Relaxed crystal structures

Sn2BiF (R-3m), relaxed in r2SCAN+rVV10:
{"group": "R-3m", "cell": {"a": 4.507, "c": 16.331}, "sites": [["Sn", "6c", 0, 0, 0.2258], ["Bi", "3a", 0, 0, 0], ["F", "3b", 0, 0, 0.5]]}

Sn2BiF (P4/nmm), relaxed in r2SCAN+rVV10:
{"group": "P4/nmm", "origin": 2, "cell": {"a": 3.771, "c": 13.398}, "sites": [["F", "2a", 0.75, 0.25, 0], ["Sn", "2c", 0.25, 0.25, 0.1187], ["Bi", "2c", 0.25, 0.25, 0.3973], ["Sn", "2c", 0.25, 0.25, 0.7315]]}

Sn2BiF (P3m1), relaxed in r2SCAN+rVV10:
{"group": "P3m1", "cell": {"a": 4.657, "c": 12.578}, "sites": [["Sn", "1a", 0, 0, 0], ["Bi", "1b", "1/3", "2/3", 0.0971], ["Bi", "1c", "2/3", "1/3", 0.299], ["Sn", "1a", 0, 0, 0.4029], ["Sn", "1a", 0, 0, 0.6293], ["Sn", "1b", "1/3", "2/3", 0.6922], ["F", "1b", "1/3", "2/3", 0.8489], ["F", "1a", 0, 0, 0.8432]]}

Sn2BiF (P1), relaxed in r2SCAN+rVV10:
{"group": "P1", "cell": {"a": 4.539, "b": 4.47, "c": 25.911, "alpha": 94.65, "beta": 84.56, "gamma": 119.35}, "sites": [["Bi", "1a", 0, 0, 0], ["Sn", "1a", 0.3164, 0.6829, 0.0519], ["Sn", "1a", 0.2693, 0.7061, 0.1612], ["Sn", "1a", 0.5921, 0.3851, 0.1996], ["Sn", "1a", 0.548, 0.4153, 0.3092], ["Sn", "1a", -0.1293, 0.0942, 0.3477], ["Sn", "1a", -0.1752, 0.122, 0.4569], ["Bi", "1a", 0.1411, 0.8041, 0.5089], ["Bi", "1a", 0.4546, 0.507, 0.608], ["Bi", "1a", -0.2346, 0.1904, 0.6702], ["Sn", "1a", 0.1734, 0.9892, 0.7738], ["F", "1a", 0.3104, 0.517, 0.7791], ["F", "1a", 0.6314, 1.2143, 0.813], ["F", "1a", 0.9999, 0.8825, 0.853], ["F", "1a", 0.3526, 0.5806, 0.8934], ["Sn", "1a", 0.6986, 0.4068, 0.892]]}

Sn2BiF (P1), relaxed in r2SCAN+rVV10:
{"group": "P1", "cell": {"a": 4.62, "b": 4.553, "c": 124.219, "alpha": 91.03, "beta": 89.03, "gamma": 120.31}, "sites": [["Bi", "1a", 0, 0, 0], ["Sn", "1a", 0.6587, 0.3328, 0.0106], ["Sn", "1a", 0.6551, 0.3349, 0.0333], ["Sn", "1a", 0.3167, 0.6664, 0.041], ["Sn", "1a", 0.3094, 0.6737, 0.0637], ["Sn", "1a", -0.0291, 0.0053, 0.0715], ["Sn", "1a", -0.036, 0.0122, 0.0942], ["Sn", "1a", 0.6255, 0.3437, 0.102], ["Sn", "1a", 0.6186, 0.3507, 0.1247], ["Sn", "1a", 0.2802, 0.6822, 0.1325], ["Sn", "1a", 0.2733, 0.6893, 0.1552], ["Sn", "1a", -0.0652, 0.0208, 0.163], ["Sn", "1a", -0.0721, 0.028, 0.1858], ["Sn", "1a", 0.5895, 0.3594, 0.1935], ["Sn", "1a", 0.5826, 0.3666, 0.2163], ["Sn", "1a", 0.2442, 0.6981, 0.224], ["Sn", "1a", 0.2373, 0.7052, 0.2468], ["Sn", "1a", -0.1011, 0.0367, 0.2545], ["Sn", "1a", -0.108, 0.0439, 0.2773], ["Sn", "1a", 0.5535, 0.3754, 0.285], ["Sn", "1a", 0.5467, 0.3826, 0.3078], ["Sn", "1a", 0.2082, 0.714, 0.3155], ["Sn", "1a", 0.2015, 0.7213, 0.3383], ["Sn", "1a", -0.137, 0.0528, 0.346], ["Sn", "1a", -0.1438, 0.0601, 0.3688], ["Sn", "1a", 0.5178, 0.3915, 0.3766], ["Sn", "1a", 0.511, 0.3989, 0.3993], ["Sn", "1a", 0.1726, 0.7304, 0.4071], ["Sn", "1a", 0.1656, 0.7372, 0.4298], ["Sn", "1a", -0.1728, 0.0688, 0.4376], ["Sn", "1a", -0.1781, 0.078, 0.4603], ["Bi", "1a", 0.4827, 0.4108, 0.4709], ["Bi", "1a", 0.1392, 0.7437, 0.4908], ["Bi", "1a", -0.2002, 0.0776, 0.5035], ["Bi", "1a", 0.4572, 0.4115, 0.5226], ["Bi", "1a", 0.1178, 0.7457, 0.5354], ["Bi", "1a", -0.2244, 0.0796, 0.5544], ["Bi", "1a", 0.4363, 0.4138, 0.5671], ["Bi", "1a", 0.094, 0.7475, 0.5861], ["Bi", "1a", -0.2454, 0.0818, 0.5989], ["Bi", "1a", 0.4125, 0.4154, 0.6178], ["Bi", "1a", 0.073, 0.7497, 0.6306], ["Bi", "1a", -0.2685, 0.0832, 0.6496], ["Bi", "1a", 0.3918, 0.4176, 0.6624], ["Bi", "1a", 0.0511, 0.7506, 0.6813], ["Bi", "1a", -0.289, 0.0851, 0.6941], ["Bi", "1a", 0.3723, 0.4175, 0.7132], ["Bi", "1a", 0.0316, 0.7519, 0.7259], ["Bi", "1a", -0.3024, 0.0817, 0.7453], ["Bi", "1a", 0.3535, 0.4148, 0.758], ["F", "1a", 0.7932, 0.1064, 0.7771], ["Sn", "1a", 0.3087, 0.8277, 0.7815], ["F", "1a", 0.4318, 0.4506, 0.7873], ["F", "1a", 0.5281, 0.9761, 0.7979], ["Sn", "1a", 0.7019, 0.6468, 0.803], ["F", "1a", 0.2137, 0.3199, 0.8088], ["F", "1a", 0.6148, 0.855, 0.8192], ["Sn", "1a", 0.1236, 0.5277, 0.8248], ["F", "1a", 0.2783, 0.1949, 0.8305], ["F", "1a", 0.4038, 0.731, 0.8408], ["Sn", "1a", 0.5604, 0.399, 0.8464], ["F", "1a", 0.0694, 0.0695, 0.8521], ["F", "1a", 0.4696, 0.6056, 0.8625], ["Sn", "1a", -0.0219, 0.2759, 0.8681], ["F", "1a", 0.134, 0.9441, 0.8737], ["F", "1a", 0.2599, 0.4803, 0.8841], ["Sn", "1a", 0.416, 0.1482, 0.8897], ["F", "1a", -0.075, 0.8187, 0.8954], ["F", "1a", 0.3251, 0.355, 0.9057], ["Sn", "1a", -0.1662, 1.0253, 0.9113], ["F", "1a", -0.0101, 0.6934, 0.917], ["F", "1a", 0.1159, 0.2299, 0.9273], ["Sn", "1a", 0.2708, 0.8969, 0.933], ["F", "1a", 0.7806, 0.5698, 0.9387], ["F", "1a", 0.1812, 0.1059, 0.949], ["Sn", "1a", 0.6932, 0.7796, 0.9547], ["F", "1a", -0.1375, 0.4472, 0.96], ["F", "1a", -0.0331, 0.9777, 0.9704], ["Sn", "1a", 0.0902, 0.601, 0.9762], ["F", "1a", 0.6105, 0.3243, 0.9811]]}

Sn2BiF (P21/m), relaxed in r2SCAN+rVV10:
{"group": "P2_1/m", "cell": {"a": 10.302, "b": 4.491, "c": 4.818, "beta": 103.65}, "sites": [["Sn", "2e", 0.0818, 0.25, 0.0505], ["Sn", "2e", 0.2299, 0.25, 0.6253], ["Bi", "2e", 0.5201, 0.25, 0.7216], ["F", "2e", 0.7771, 0.25, 0.3818]]}

Sn2F (I41/amd), no spin, relaxed in r2SCAN+rVV10:
{"group": "I4_1/amd", "origin": 1, "cell": {"a": 4.552, "c": 30.325}, "sites": [["Sn", "8e", 0, 0, 0.0462], ["Sn", "8e", 0, 0, 0.6513], ["F", "8e", 0, 0, 0.2056]]}

Sn2BiF (P1), relaxed in r2SCAN+rVV10:
{"group": "P1", "cell": {"a": 4.573, "b": 4.526, "c": 31.574, "alpha": 94.78, "beta": 86.17, "gamma": 120.12}, "sites": [["Bi", "1a", 0, 0, 0], ["Bi", "1a", 0.649, 0.3509, 0.0506], ["Bi", "1a", 0.3011, 0.7296, 0.1279], ["Bi", "1a", -0.0464, 0.0829, 0.1786], ["Bi", "1a", 0.5989, 0.4515, 0.2581], ["Sn", "1a", 0.2536, 0.8016, 0.3006], ["Sn", "1a", 0.2319, 0.8441, 0.3902], ["Sn", "1a", -0.1109, 0.189, 0.4212], ["Sn", "1a", -0.1322, 0.227, 0.5111], ["Sn", "1a", 0.525, 0.5718, 0.5421], ["Sn", "1a", 0.4991, 0.6362, 0.6317], ["Sn", "1a", 0.1509, 0.9847, 0.6673], ["Sn", "1a", 0.3237, 0.7519, 0.7416], ["F", "1a", 0.7968, 0.3772, 0.7598], ["F", "1a", 0.1659, 0.9663, 0.7973], ["Sn", "1a", 0.6719, 0.6263, 0.8228], ["F", "1a", -0.1455, 0.3152, 0.8428], ["F", "1a", -0.0461, 0.8848, 0.8826], ["Sn", "1a", 0.072, 0.3922, 0.9076], ["F", "1a", 0.5805, 0.1987, 0.9244]]}

Sn2BiF (P-62c), relaxed in r2SCAN+rVV10:
{"group": "P-62c", "cell": {"a": 13.514, "c": 4.481}, "sites": [["Sn", "6h", 0.1949, 0.4453, 0.25], ["Sn", "6h", 0.4938, 0.9254, 0.25], ["Bi", "6h", 0.086, 0.2005, 0.25], ["F", "6h", 0.4556, 0.2055, 0.25]]}

Sn2F (Cmmm), no spin, relaxed in r2SCAN+rVV10:
{"group": "Cmmm", "cell": {"a": 14.997, "b": 4.448, "c": 4.762}, "sites": [["Sn", "4g", 0.0945, 0, 0], ["Sn", "4h", 0.1949, 0, 0.5], ["F", "4g", 0.4031, 0, 0]]}

Sn2BiF (P-1), relaxed in r2SCAN+rVV10:
{"group": "P-1", "cell": {"a": 4.544, "b": 4.568, "c": 50.57, "alpha": 91.47, "beta": 90.65, "gamma": 119.58}, "sites": [["Sn", "2i", 0.0554, 0.2004, 0.1637], ["Sn", "2i", 0.0694, 0.2185, 0.2195], ["Sn", "2i", 0.2112, 0.3829, 0.6305], ["Sn", "2i", 0.2196, 0.2783, 0.0267], ["Sn", "2i", 0.2307, 0.4091, 0.6863], ["Sn", "2i", 0.4093, 0.8917, 0.2386], ["Sn", "2i", 0.4295, 0.9177, 0.2946], ["Sn", "2i", 0.4515, 0.9366, 0.0836], ["Bi", "2i", 0.1313, 0.2935, 0.3957], ["Bi", "2i", 0.1746, 0.3425, 0.5238], ["Bi", "2i", 0.288, 0.4772, 0.8624], ["Bi", "2i", 0.481, 0.9784, 0.4448], ["F", "2i", 0.0422, 0.8993, 0.9197], ["F", "2i", 0.3007, 0.5807, 0.9894], ["F", "2i", 0.3744, 0.7726, 0.0429], ["F", "2i", 0.4225, 0.6251, 0.9364]]}
